Relaxed crystal structures

Mg2RhH2 (I4/mmm), relaxed in r2SCAN:
{"group": "I4/mmm", "cell": {"a": 3.357, "c": 10.195}, "sites": [["Mg", "4e", 0, 0, 0.3686], ["Rh", "2a", 0, 0, 0], ["H", "4e", 0, 0, 0.1667]]}

MgRh2Sn (Fm-3m), relaxed in r2SCAN:
{"group": "Fm-3m", "cell": {"a": 6.284}, "sites": [["Mg", "4a", 0, 0, 0], ["Sn", "4b", 0.5, 0.5, 0.5], ["Rh", "8c", 0.25, 0.25, 0.25]]}

MgRh2Al (P4/mmm), relaxed in r2SCAN:
{"group": "P4/mmm", "cell": {"a": 3.013, "c": 6.126}, "sites": [["Mg", "1a", 0, 0, 0], ["Al", "1b", 0, 0, 0.5], ["Rh", "2h", 0.5, 0.5, 0.2657]]}

MgRh4Al3 (Im-3m), relaxed in r2SCAN:
{"group": "Im-3m", "cell": {"a": 5.991}, "sites": [["Mg", "2a", 0, 0, 0], ["Al", "6b", 0, 0.5, 0.5], ["Rh", "8c", 0.25, 0.25, 0.25]]}

MgRh3Al2 (P-3m1), relaxed in r2SCAN:
{"group": "P-3m1", "cell": {"a": 4.245, "c": 5.211}, "sites": [["Mg", "1a", 0, 0, 0], ["Al", "2d", "1/3", "2/3", 0.3284], ["Rh", "1b", 0, 0, 0.5], ["Rh", "2d", "1/3", "2/3", 0.8237]]}

MgRh2Ga (Fm-3m), relaxed in r2SCAN:
{"group": "Fm-3m", "cell": {"a": 6.055}, "sites": [["Mg", "4a", 0, 0, 0], ["Ga", "4b", 0.5, 0.5, 0.5], ["Rh", "8c", 0.25, 0.25, 0.25]]}

ScMgRh2 (Fm-3m), relaxed in PBEsol:
{"group": "Fm-3m", "cell": {"a": 6.261}, "sites": [["Mg", "4a", 0, 0, 0], ["Sc", "4b", 0.5, 0.5, 0.5], ["Rh", "8c", 0.25, 0.25, 0.25]]}

MgRh4Al3 (P4/mmm), relaxed in r2SCAN:
{"group": "P4/mmm", "cell": {"a": 2.993, "c": 12.096}, "sites": [["Mg", "1a", 0, 0, 0], ["Al", "1b", 0, 0, 0.5], ["Al", "2g", 0, 0, 0.2507], ["Rh", "2h", 0.5, 0.5, 0.1366], ["Rh", "2h", 0.5, 0.5, 0.3783]]}
